Relaxed crystal structures

ScNbTcIn (I-4m2), relaxed in r2SCAN:
{"group": "I-4m2", "cell": {"a": 4.959, "c": 6.059}, "sites": [["Sc", "2a", 0, 0, 0], ["Nb", "2c", 0, 0.5, 0.25], ["Tc", "2d", 0, 0.5, 0.75], ["In", "2b", 0, 0, 0.5]]}

ScNbTcIn (F-43m), relaxed in r2SCAN:
{"group": "F-43m", "cell": {"a": 6.635}, "sites": [["Nb", "4a", 0, 0, 0], ["Sc", "4b", 0.5, 0.5, 0.5], ["Tc", "4c", 0.25, 0.25, 0.25], ["In", "4d", 0.75, 0.75, 0.75]]}

ScTh2N3Se (R3m), relaxed in r2SCAN:
{"group": "R3m", "cell": {"a": 3.859, "c": 29.177}, "sites": [["Sc", "3a", 0, 0, 0], ["N", "3a", 0, 0, 0.3663], ["Th", "3a", 0, 0, 0.7594], ["N", "3a", 0, 0, 0.1146], ["N", "3a", 0, 0, 0.8447], ["Th", "3a", 0, 0, 0.197], ["Se", "3a", 0, 0, 0.6083]]}

ScTh2PN2S (R3m), relaxed in r2SCAN:
{"group": "R3m", "cell": {"a": 3.962, "c": 30.217}, "sites": [["Sc", "3a", 0, 0, 0], ["P", "3a", 0, 0, 0.3778], ["Th", "3a", 0, 0, 0.7808], ["N", "3a", 0, 0, 0.1347], ["N", "3a", 0, 0, 0.8619], ["Th", "3a", 0, 0, 0.2127], ["S", "3a", 0, 0, 0.6161]]}

Th2ScP2ON (R3m), relaxed in r2SCAN:
{"group": "R3m", "cell": {"a": 3.977, "c": 29.665}, "sites": [["Sc", "3a", 0, 0, 0], ["P", "3a", 0, 0, 0.3814], ["Th", "3a", 0, 0, 0.7812], ["N", "3a", 0, 0, 0.1393], ["O", "3a", 0, 0, 0.8641], ["Th", "3a", 0, 0, 0.2186], ["P", "3a", 0, 0, 0.6155]]}

ScTh3P2O3N (P3m1), relaxed in r2SCAN:
{"group": "P3m1", "cell": {"a": 3.973, "c": 13.143}, "sites": [["Sc", "1a", 0, 0, 0], ["P", "1b", "1/3", "2/3", 0.1053], ["Th", "1c", "2/3", "1/3", 0.259], ["N", "1a", 0, 0, 0.3119], ["O", "1c", "2/3", "1/3", 0.4431], ["Th", "1a", 0, 0, 0.4939], ["O", "1b", "1/3", "2/3", 0.5653], ["O", "1a", 0, 0, 0.6901], ["Th", "1b", "1/3", "2/3", 0.7412], ["P", "1c", "2/3", "1/3", 0.8814]]}

Th2ScCPO2 (R3m), relaxed in r2SCAN:
{"group": "R3m", "cell": {"a": 3.857, "c": 28.519}, "sites": [["Sc", "3a", 0, 0, 0], ["C", "3a", 0, 0, 0.38], ["Th", "3a", 0, 0, 0.7618], ["O", "3a", 0, 0, 0.1289], ["O", "3a", 0, 0, 0.854], ["Th", "3a", 0, 0, 0.2122], ["P", "3a", 0, 0, 0.6115]]}

ThScZrP2ON (R3m), relaxed in r2SCAN:
{"group": "R3m", "cell": {"a": 3.833, "c": 28.83}, "sites": [["Sc", "3a", 0, 0, 0], ["P", "3a", 0, 0, 0.3831], ["Zr", "3a", 0, 0, 0.7777], ["N", "3a", 0, 0, 0.1308], ["O", "3a", 0, 0, 0.8544], ["Th", "3a", 0, 0, 0.2124], ["P", "3a", 0, 0, 0.6121]]}

ScTh3P2O3N (P21/m), relaxed in r2SCAN:
{"group": "P2_1/m", "cell": {"a": 6.873, "b": 3.967, "c": 13.16, "beta": 89.98}, "sites": [["Sc", "2e", 0.2507, 0.25, -0.0002], ["P", "2e", 0.5851, 0.25, 0.1118], ["Th", "2e", 0.9212, 0.25, 0.2588], ["N", "2e", 0.2468, 0.25, 0.3107], ["O", "2e", 0.9107, 0.25, 0.4398], ["Th", "2e", 0.2504, 0.25, 0.4954], ["O", "2e", 0.5774, 0.25, 0.5618], ["O", "2e", 0.2462, 0.25, 0.6888], ["Th", "2e", 0.5879, 0.25, 0.7415], ["P", "2e", 0.9186, 0.25, 0.8877]]}

ScTh3P2O3N (Imm2), relaxed in r2SCAN:
{"group": "Imm2", "cell": {"a": 3.94, "b": 3.973, "c": 24.067}, "sites": [["Sc", "2b", 0, 0.5, 0], ["P", "2a", 0, 0, 0.0676], ["Th", "2a", 0, 0, 0.6392], ["N", "2b", 0, 0.5, 0.1917], ["O", "2b", 0, 0.5, 0.6901], ["Th", "2a", 0, 0, 0.2463], ["O", "2b", 0, 0.5, 0.3125], ["O", "2b", 0, 0.5, 0.8092], ["Th", "2a", 0, 0, 0.8617], ["P", "2a", 0, 0, 0.429]]}
